Relaxed crystal structures

Ti8NbSi2 (Pbam), relaxed in LDA:
{"group": "Pbam", "cell": {"a": 6.587, "b": 15.435, "c": 3.35}, "sites": [["Nb", "2a", 0, 0, 0], ["Ti", "4g", 0.1189, 0.4233, 0], ["Ti", "4g", 0.2312, 0.2117, 0], ["Ti", "4h", 0.0897, 0.8575, 0.5], ["Ti", "4h", 0.2113, 0.563, 0.5], ["Si", "4h", 0.0283, 0.3025, 0.5]]}

Zr4Ti5As2 (Pbam), relaxed in LDA:
{"group": "Pbam", "cell": {"a": 6.937, "b": 15.691, "c": 3.562}, "sites": [["Ti", "2a", 0, 0, 0], ["Ti", "4g", 0.1019, 0.4262, 0], ["Zr", "4g", 0.221, 0.211, 0], ["Zr", "4h", 0.1019, 0.8644, 0.5], ["Ti", "4h", 0.2158, 0.5528, 0.5], ["As", "4h", 0.0146, 0.3087, 0.5]]}
